Relaxed point defects in Ba6SnSbN2 (P-6m2)

Each is one defect in a periodic cell, named by the atoms that it adds and removes. Nearby atoms may have rearranged, and its site needn't be the most stable one. Unless it was free, the lattice is the bulk crystal's, which may come from another functional.

One N vacancy (Ba36N11Sb6Sn6), relaxed in r2SCAN:
59
Lattice="0 13.2416 0 11.4676 -6.6208 0 0 0 -13.3717" pbc="T T T"
Sn 3.738 -2.158 -13.36
Ba 7.623 -2.092 -13.352
Ba 9.468 1.027 -13.352
Ba 5.844 1.065 -13.352
Sn 0 4.316 -13.36
Ba 3.844 4.529 -13.352
Sn 7.73 4.463 -13.36
Ba 2 7.648 -13.352
Ba 5.623 7.686 -13.352
N 7.645 0 -11.694
N 3.823 6.621 -11.694
Sb 7.703 -4.448 -10.042
Ba 5.834 -1.059 -10.034
Ba 9.468 -1.039 -10.034
Ba 7.633 2.098 -10.034
Sb 3.764 2.173 -10.042
Ba 2 5.582 -10.034
Ba 5.634 5.562 -10.034
Ba 3.834 8.719 -10.034
Sb 0 8.895 -10.042
Ba 1.989 -1.148 -9.787
Ba 0 2.296 -9.787
Ba 9.479 5.473 -9.787
N 0 0 -8.596
N 7.645 0 -8.359
N 3.823 6.621 -8.359
Ba 9.61 -5.548 -6.652
Sn 3.766 -2.175 -6.697
Ba 7.625 -2.092 -6.692
Ba 9.467 1.028 -6.692
Ba 1.857 1.072 -6.652
Ba 5.843 1.064 -6.692
Sn 0 4.349 -6.697
Sn 7.701 4.446 -6.697
Ba 3.843 4.529 -6.692
Ba 2 7.649 -6.692
Ba 5.624 7.685 -6.692
Ba 0 11.097 -6.652
N 0 0 -5.005
N 7.645 0 -5.007
N 3.823 6.621 -5.007
Ba 1.864 -1.076 -3.407
Ba 0 2.152 -3.407
Ba 9.604 5.545 -3.407
Sb 7.69 -4.44 -3.329
Ba 5.841 -1.064 -3.334
Ba 9.468 -1.031 -3.334
Ba 7.626 2.094 -3.334
Sb 3.778 2.181 -3.329
Ba 1.999 5.59 -3.334
Ba 5.627 5.557 -3.334
Ba 3.842 8.715 -3.334
Sb 0 8.879 -3.329
N 7.645 0 -1.671
N 3.823 6.621 -1.671
N 0 0 -1.448
Ba 9.48 -5.473 -0.261
Ba 1.987 1.147 -0.261
Ba 0 10.947 -0.261
